Relaxed structures: F-43m CdS(110) on I4/mmm Bi2O2Te(103)

3 cells of CdS(110) on 2 of Bi2O2Te(103), with [1-10] along [010]; the film is strained by −0.9% and −4.0% in the plane and +2.4% along its normal. The learned potential PET-MAD placed the film on the substrate, for up to three pairs of terminations. DFT then relaxed up to 6 Å on each side of the interface, with the rest of the substrate held and the rest of the film rigid, and the same atoms of each slab alone.

The interface (32 Bi, 33 Cd, 32 O, 33 S and 16 Te atoms), relaxed in r2SCAN+rVV10:
146
Lattice="3.9797 0 0 0 17.4279 0 0 0 60.48" pbc="T T F"
O 1.978 6.606 7.887
O 3.967 15.32 7.887
Bi 1.98 4.42 8.404
Bi 3.97 13.134 8.404
Te 3.973 1.726 8.508
Te 1.983 10.44 8.508
Bi 3.947 7.449 8.662
Bi 1.957 16.163 8.662
O 3.97 5.284 9.19
O 1.98 13.998 9.19
O 1.986 4.036 10.603
O 3.976 12.75 10.603
Bi 1.992 1.733 11.049
Bi 0.002 10.447 11.049
Te 1.998 7.667 11.29
Te 0.008 16.381 11.29
Bi 3.977 4.835 11.543
Bi 1.987 13.549 11.543
O 0.002 2.665 12.051
O 1.991 11.379 12.051
O 1.99 1.242 13.472
O 0 9.956 13.472
Bi 0 7.698 14.079
Bi 1.99 16.412 14.079
Te 1.99 4.917 14.197
Te 0 13.631 14.197
Bi 0 2.137 14.314
Bi 1.99 10.851 14.314
O 1.99 8.593 14.921
O 0 17.307 14.921
O 0 7.23 16.371
O 1.99 15.944 16.371
Bi 0 4.971 16.979
Bi 1.99 13.685 16.979
Te 1.99 2.191 17.096
Te 0 10.905 17.096
Bi 1.99 8.125 17.213
Bi 0 16.839 17.213
O 1.99 5.867 17.821
O 0 14.581 17.821
O 0 4.503 19.27
O 1.99 13.217 19.27
Bi 0 2.245 19.878
Bi 1.99 10.959 19.878
Te 0 8.179 19.995
Te 1.99 16.893 19.995
Bi 1.99 5.399 20.112
Bi 0 14.113 20.112
O 1.99 3.14 20.72
O 0 11.854 20.72
O 0 1.777 22.169
O 1.99 10.491 22.169
Bi 1.99 8.233 22.777
Bi 0 16.947 22.777
Te 0 5.453 22.894
Te 1.99 14.167 22.894
Bi 1.99 2.672 23.011
Bi 0 11.386 23.011
O 1.99 0.414 23.619
O 0 9.128 23.619
O 1.991 7.718 25.032
O 3.966 16.52 25.093
Bi 2.034 5.503 25.569
Te 0.005 2.676 25.719
Bi 3.943 14.297 25.734
Bi 1.95 0.025 25.901
Bi 0.069 8.642 25.943
Te 1.909 11.465 25.901
O 0.04 6.336 26.46
O 1.951 15.175 26.56
O 2.067 5.125 27.889
O 3.878 13.8 27.984
Te 1.97 8.614 28.49
Bi 2.141 2.948 28.581
Bi 0.065 5.962 28.647
Bi 3.844 11.637 28.572
Te 3.973 17.388 28.833
Bi 2.004 14.82 28.872
O 0.128 3.821 29.041
O 1.848 12.4 29.449
Cd 0.257 1.363 31.346
S 2.276 2.959 31.341
S 3.647 14.427 31.33
Cd 1.568 8.316 31.372
S 3.567 9.837 31.412
Cd 1.692 12.792 31.633
S 1.081 6.295 32.977
Cd 3.048 4.647 33.123
Cd 3.074 16.006 33.184
S 1.082 0.133 33.391
Cd 3.567 10.355 33.829
S 1.553 11.861 33.876
S 3.137 3.308 35.337
Cd 1.139 7.267 35.338
Cd 1.147 1.686 35.419
S 3.031 14.939 35.484
S 3.134 8.775 35.658
Cd 1.015 13.488 35.656
S 1.12 0.31 37.6
Cd 3.111 4.581 37.601
S 1.12 6.12 37.6
Cd 3.111 10.39 37.601
S 1.12 11.929 37.6
Cd 3.111 16.199 37.601
Cd 1.121 1.676 39.724
S 3.11 3.215 39.722
Cd 1.121 7.485 39.724
S 3.11 9.024 39.722
Cd 1.121 13.295 39.724
S 3.11 14.834 39.722
S 1.12 0.31 41.844
Cd 3.111 4.581 41.846
S 1.12 6.12 41.844
Cd 3.111 10.39 41.846
S 1.12 11.929 41.844
Cd 3.111 16.199 41.846
Cd 1.121 1.676 43.968
S 3.11 3.215 43.967
Cd 1.121 7.485 43.968
S 3.11 9.024 43.967
Cd 1.121 13.295 43.968
S 3.11 14.834 43.967
S 1.12 0.31 46.089
Cd 3.111 4.581 46.091
S 1.12 6.12 46.089
Cd 3.111 10.39 46.091
S 1.12 11.929 46.089
Cd 3.111 16.199 46.091
Cd 1.121 1.724 48.153
S 3.111 3.263 48.247
Cd 1.121 7.534 48.153
S 3.111 9.072 48.247
Cd 1.121 13.343 48.153
S 3.111 14.882 48.247
S 1.121 0.314 50.248
S 1.121 6.123 50.248
S 1.121 11.933 50.248
Cd 3.112 4.59 50.451
Cd 3.112 10.399 50.451
Cd 3.112 16.208 50.451
Cd 1.121 2.111 51.927
Cd 1.121 7.921 51.927
Cd 1.121 13.73 51.927
S 3.112 3.35 52.618
S 3.112 9.159 52.618
S 3.112 14.968 52.618

The strained slab of F-43m CdS(110) alone (33 Cd and 33 S atoms), relaxed in r2SCAN+rVV10:
66
Lattice="3.9797 0 0 0 17.4279 0 0 0 34.56" pbc="T T F"
S 3.111 3.351 6.507
S 3.111 9.16 6.507
S 3.111 14.97 6.507
Cd 1.121 2.114 7.199
Cd 1.121 7.923 7.199
Cd 1.121 13.732 7.199
Cd 3.108 4.593 8.674
Cd 3.108 10.403 8.674
Cd 3.108 16.212 8.674
S 1.119 0.317 8.879
S 1.119 6.126 8.879
S 1.119 11.935 8.879
S 3.109 3.265 10.876
S 3.109 9.075 10.876
S 3.109 14.884 10.876
Cd 1.119 1.727 10.974
Cd 1.119 7.536 10.974
Cd 1.119 13.345 10.974
S 1.116 0.309 13.034
Cd 3.107 4.579 13.036
S 1.116 6.118 13.034
Cd 3.107 10.389 13.036
S 1.116 11.928 13.034
Cd 3.107 16.198 13.036
Cd 1.117 1.675 15.158
S 3.106 3.213 15.157
Cd 1.117 7.484 15.158
S 3.106 9.023 15.157
Cd 1.117 13.293 15.158
S 3.106 14.832 15.157
S 1.116 0.309 17.279
Cd 3.107 4.579 17.281
S 1.116 6.118 17.279
Cd 3.107 10.389 17.281
S 1.116 11.928 17.279
Cd 3.107 16.198 17.281
Cd 1.117 1.675 19.403
S 3.106 3.213 19.401
Cd 1.117 7.484 19.403
S 3.106 9.023 19.401
Cd 1.117 13.293 19.403
S 3.106 14.832 19.401
S 1.116 0.309 21.524
Cd 3.107 4.579 21.525
S 1.116 6.118 21.524
Cd 3.107 10.389 21.525
S 1.116 11.928 21.524
Cd 3.107 16.198 21.525
Cd 1.117 1.723 23.587
Cd 1.117 7.532 23.587
Cd 1.117 13.341 23.587
S 3.106 3.262 23.682
S 3.106 9.071 23.682
S 3.106 14.88 23.682
S 1.117 0.313 25.682
S 1.117 6.122 25.682
S 1.117 11.931 25.682
Cd 3.107 4.588 25.885
Cd 3.107 10.397 25.885
Cd 3.107 16.207 25.885
Cd 1.117 2.11 27.362
Cd 1.117 7.919 27.362
Cd 1.117 13.729 27.362
S 3.107 3.348 28.053
S 3.107 9.158 28.053
S 3.107 14.967 28.053
